Relaxed structures from a DFT study of the Si-terminated fluorite CoSi2(111) / one sheet of graphene / Si-terminated fluorite CoSi2(111) junction

They can include metastable forms and reference structures, such as a clean host or a free molecule. Learned potentials proposed many of the starting structures, and made any amorphous part.

The stack (14 C, 24 Co and 48 Si atoms), relaxed in r2SCAN+rVV10 under constraints:
86
Lattice="6.4976 0 0 -3.2488 5.6271 0 0 0 43" pbc="T T F"
Si 3.476 1.045 6.5
Si 0.227 2.92 6.5
Si 3.476 4.796 6.5
Co 1.31 1.045 7.267
Co 4.558 2.92 7.267
Co 1.31 4.796 7.267
Si 5.641 1.045 8.034
Si 2.393 2.92 8.034
Si -0.856 4.796 8.034
Si 1.31 1.045 9.565
Si 4.558 2.92 9.565
Si 1.31 4.796 9.565
Co 5.641 1.045 10.332
Co 2.393 2.92 10.332
Co -0.856 4.796 10.332
Si 3.476 1.045 11.099
Si 0.227 2.92 11.099
Si 3.476 4.796 11.099
Si 5.644 1.04 12.645
Si 2.396 2.916 12.645
Si -0.853 4.791 12.645
Co 3.478 1.039 13.39
Co 0.229 2.916 13.39
Co 3.478 4.791 13.39
Si 1.312 1.04 14.158
Si 4.56 2.915 14.157
Si 1.312 4.791 14.159
Si 3.481 1.038 15.687
Si 0.232 2.915 15.687
Si 3.481 4.791 15.687
Co 1.316 1.038 16.445
Co 4.563 2.914 16.441
Co 1.315 4.79 16.445
Si 5.646 1.039 17.09
Si 2.397 2.913 17.092
Si -0.852 4.787 17.099
C 2.753 0.305 20.475
C 4.145 0.571 20.475
C 0.433 1.106 20.478
C 1.825 1.374 20.485
C 4.61 1.911 20.473
C -0.495 2.178 20.47
C 2.288 2.714 20.485
C 3.682 2.982 20.476
C -0.031 3.518 20.465
C 1.359 3.787 20.477
C -2.353 4.321 20.466
C -0.96 4.589 20.463
C 1.824 5.126 20.476
C 3.217 5.392 20.472
Si -0.66 1.221 23.858
Si 2.587 3.092 23.852
Si -0.661 4.972 23.856
Co 3.671 1.218 24.507
Co 0.421 3.096 24.506
Co -2.828 4.969 24.502
Si 1.504 1.218 25.261
Si -1.745 3.094 25.262
Si 1.505 4.969 25.263
Si 3.674 1.217 26.792
Si 0.424 3.093 26.791
Si -2.824 4.969 26.79
Co 1.507 1.217 27.558
Co -1.742 3.093 27.559
Co 1.508 4.968 27.559
Si -0.659 1.217 28.304
Si 2.59 3.092 28.304
Si -0.659 4.968 28.304
Si 1.51 1.212 29.849
Si -1.739 3.088 29.849
Si 1.51 4.964 29.849
Co -0.656 1.212 30.616
Co 2.592 3.088 30.616
Co -0.656 4.964 30.616
Si 3.675 1.212 31.383
Si 0.427 3.088 31.383
Si -2.822 4.964 31.383
Si -0.656 1.212 32.915
Si 2.592 3.088 32.915
Si -0.656 4.964 32.915
Co 3.675 1.212 33.682
Co 0.427 3.088 33.682
Co -2.822 4.964 33.682
Si 1.51 1.212 34.449
Si -1.739 3.088 34.449
Si 1.51 4.964 34.449

The stack (14 C, 24 Co and 48 Si atoms), relaxed in r2SCAN+rVV10 under constraints:
86
Lattice="6.4976 0 0 -3.2488 5.6271 0 0 0 43" pbc="T T F"
Si 2.166 0 6.5
Si -1.083 1.876 6.5
Si 2.166 3.751 6.5
Co 0 0 7.267
Co 3.249 1.876 7.267
Co 0 3.751 7.267
Si 4.332 0 8.034
Si 1.083 1.876 8.034
Si -2.166 3.751 8.034
Si 0 0 9.565
Si 3.249 1.876 9.565
Si 0 3.751 9.565
Co 4.332 0 10.332
Co 1.083 1.876 10.332
Co -2.166 3.751 10.332
Si 2.166 0 11.099
Si -1.083 1.876 11.099
Si 2.166 3.751 11.099
Si 1.086 1.872 12.645
Si -2.163 3.747 12.645
Si 1.086 5.622 12.645
Co 5.417 1.87 13.39
Co 2.169 3.747 13.39
Co -1.081 5.623 13.39
Si 3.251 1.871 14.158
Si 0.002 3.747 14.155
Si -3.246 5.622 14.16
Si -1.078 1.87 15.686
Si 2.172 3.747 15.687
Si -1.078 5.623 15.687
Co 3.255 1.87 16.445
Co 0.005 3.745 16.439
Co -3.243 5.622 16.448
Si 1.088 1.871 17.091
Si -2.16 3.744 17.092
Si 1.086 5.618 17.096
C 0.276 0.181 20.478
C 1.669 0.446 20.475
C 4.453 0.985 20.482
C -0.651 1.252 20.478
C 2.134 1.787 20.478
C 3.525 2.055 20.487
C -0.188 2.592 20.47
C 1.205 2.859 20.468
C 3.988 3.395 20.481
C -1.116 3.663 20.473
C 1.669 4.199 20.464
C 3.06 4.467 20.474
C -0.652 5.003 20.469
C 0.741 5.27 20.467
Si 4.466 0.524 23.852
Si 1.219 2.397 23.857
Si -2.031 4.27 23.858
Co 2.299 0.52 24.505
Co -0.948 2.396 24.508
Co 2.299 4.273 24.503
Si 0.134 0.519 25.263
Si 3.383 2.395 25.262
Si 0.134 4.272 25.262
Si 2.303 0.519 26.791
Si -0.945 2.395 26.793
Si 2.303 4.271 26.79
Co 0.137 0.519 27.56
Co 3.386 2.395 27.559
Co 0.137 4.271 27.56
Si 4.468 0.519 28.304
Si 1.22 2.395 28.304
Si -2.029 4.27 28.304
Si 0.139 0.514 29.85
Si 3.388 2.39 29.85
Si 0.139 4.266 29.85
Co 4.471 0.514 30.617
Co 1.222 2.39 30.617
Co -2.026 4.266 30.617
Si 2.305 0.514 31.384
Si -0.943 2.39 31.384
Si 2.305 4.266 31.384
Si 4.471 0.514 32.915
Si 1.222 2.39 32.915
Si -2.026 4.266 32.915
Co 2.305 0.514 33.682
Co -0.943 2.39 33.682
Co 2.305 4.266 33.682
Si 0.139 0.514 34.449
Si 3.388 2.39 34.449
Si 0.139 4.266 34.449

The stack (14 C, 24 Co and 48 Si atoms), relaxed in r2SCAN+rVV10 under constraints:
86
Lattice="6.4976 0 0 -3.2488 5.6271 0 0 0 43" pbc="T T F"
Si 3.476 1.045 6.5
Si 0.227 2.92 6.5
Si 3.476 4.796 6.5
Co 1.31 1.045 7.267
Co 4.558 2.92 7.267
Co 1.31 4.796 7.267
Si 5.641 1.045 8.034
Si 2.393 2.92 8.034
Si -0.856 4.796 8.034
Si 1.31 1.045 9.565
Si 4.558 2.92 9.565
Si 1.31 4.796 9.565
Co 5.641 1.045 10.332
Co 2.393 2.92 10.332
Co -0.856 4.796 10.332
Si 3.476 1.045 11.099
Si 0.227 2.92 11.099
Si 3.476 4.796 11.099
Si 5.644 1.04 12.645
Si 2.395 2.916 12.645
Si -0.853 4.792 12.645
Co 3.478 1.04 13.39
Co 0.229 2.915 13.39
Co 3.479 4.791 13.39
Si 1.312 1.04 14.159
Si 4.561 2.915 14.158
Si 1.312 4.791 14.155
Si 3.481 1.04 15.687
Si 0.232 2.914 15.686
Si 3.482 4.791 15.686
Co 1.315 1.039 16.447
Co 4.564 2.915 16.445
Co 1.316 4.789 16.439
Si 5.643 1.036 17.091
Si 2.397 2.914 17.091
Si -0.85 4.79 17.094
C 3.399 0.53 20.467
C 4.791 0.797 20.469
C 1.078 1.333 20.477
C 2.472 1.601 20.471
C 5.256 2.138 20.472
C 0.15 2.405 20.473
C 2.935 2.941 20.468
C 4.327 3.209 20.474
C 0.614 3.745 20.471
C 2.007 4.012 20.471
C -1.707 4.549 20.472
C -0.314 4.817 20.467
C 2.471 5.353 20.472
C -2.635 5.62 20.475
Si 1.442 1.191 23.847
Si 4.693 3.066 23.851
Si 1.446 4.943 23.853
Co 5.774 1.191 24.503
Co 2.526 3.065 24.498
Co -0.723 4.941 24.495
Si 3.608 1.189 25.256
Si 0.361 3.065 25.256
Si 3.609 4.94 25.256
Si 5.778 1.189 26.787
Si 2.529 3.064 26.785
Si -0.719 4.94 26.783
Co 3.611 1.188 27.553
Co 0.363 3.065 27.553
Co 3.612 4.94 27.552
Si 1.445 1.188 28.298
Si 4.694 3.064 28.297
Si 1.446 4.94 28.298
Si 3.614 1.183 29.843
Si 0.366 3.059 29.843
Si 3.614 4.935 29.843
Co 1.448 1.183 30.61
Co 4.697 3.059 30.61
Co 1.448 4.935 30.61
Si 5.78 1.183 31.377
Si 2.531 3.059 31.377
Si -0.717 4.935 31.377
Si 1.448 1.183 32.908
Si 4.697 3.059 32.908
Si 1.448 4.935 32.908
Co 5.78 1.183 33.675
Co 2.531 3.059 33.675
Co -0.717 4.935 33.675
Si 3.614 1.183 34.442
Si 0.366 3.059 34.442
Si 3.614 4.935 34.442

One of the parted halves (14 C, 12 Co and 24 Si atoms), relaxed in r2SCAN+rVV10 with the first 18 atoms held:
50
Lattice="6.4976 0 0 -3.2488 5.6271 0 0 0 43" pbc="T T F"
Si 3.476 1.045 6.5
Si 0.227 2.92 6.5
Si 3.476 4.796 6.5
Co 1.31 1.045 7.267
Co 4.558 2.92 7.267
Co 1.31 4.796 7.267
Si 5.641 1.045 8.034
Si 2.393 2.92 8.034
Si -0.856 4.796 8.034
Si 1.31 1.045 9.565
Si 4.558 2.92 9.565
Si 1.31 4.796 9.565
Co 5.641 1.045 10.332
Co 2.393 2.92 10.332
Co -0.856 4.796 10.332
Si 3.476 1.045 11.099
Si 0.227 2.92 11.099
Si 3.476 4.796 11.099
Si 5.644 1.04 12.645
Si 2.395 2.915 12.645
Si -0.854 4.791 12.645
Co 3.477 1.039 13.389
Co 0.23 2.915 13.389
Co 3.477 4.791 13.39
Si 1.311 1.039 14.159
Si 4.56 2.915 14.156
Si 1.311 4.791 14.16
Si 3.48 1.038 15.686
Si 0.233 2.915 15.687
Si 3.48 4.791 15.687
Co 1.315 1.038 16.446
Co 4.564 2.913 16.439
Co 1.314 4.789 16.448
Si 5.645 1.038 17.094
Si 2.399 2.913 17.097
Si -0.854 4.787 17.094
C 2.044 0.107 20.514
C 3.437 0.374 20.51
C -0.276 0.91 20.515
C 1.116 1.177 20.519
C 3.901 1.714 20.508
C 5.293 1.982 20.511
C 1.579 2.518 20.513
C 2.973 2.785 20.507
C -0.741 3.322 20.51
C 0.652 3.589 20.512
C 3.436 4.126 20.508
C -1.669 4.393 20.509
C 1.116 4.929 20.511
C 2.508 5.196 20.512

One of the parted halves (12 Co and 24 Si atoms), relaxed in r2SCAN+rVV10 with the first 18 atoms held:
36
Lattice="6.4976 0 0 -3.2488 5.6271 0 0 0 43" pbc="T T F"
Si 3.614 1.183 29.843
Si 0.366 3.059 29.843
Si 3.614 4.935 29.843
Co 1.448 1.183 30.61
Co 4.697 3.059 30.61
Co 1.448 4.935 30.61
Si 5.78 1.183 31.377
Si 2.531 3.059 31.377
Si -0.717 4.935 31.377
Si 1.448 1.183 32.908
Si 4.697 3.059 32.908
Si 1.448 4.935 32.908
Co 5.78 1.183 33.675
Co 2.531 3.059 33.675
Co -0.717 4.935 33.675
Si 3.614 1.183 34.442
Si 0.366 3.059 34.442
Si 3.614 4.935 34.442
Si 1.446 1.191 23.843
Si 4.695 3.067 23.843
Si 1.446 4.942 23.842
Co 5.777 1.19 24.498
Co 2.528 3.066 24.498
Co -0.721 4.941 24.497
Si 3.611 1.189 25.255
Si 0.362 3.065 25.255
Si 3.611 4.94 25.256
Si 5.78 1.188 26.784
Si 2.531 3.064 26.784
Si -0.718 4.939 26.783
Co 3.614 1.188 27.553
Co 0.365 3.064 27.553
Co 3.614 4.939 27.553
Si 1.447 1.187 28.297
Si 4.696 3.063 28.297
Si 1.447 4.939 28.297
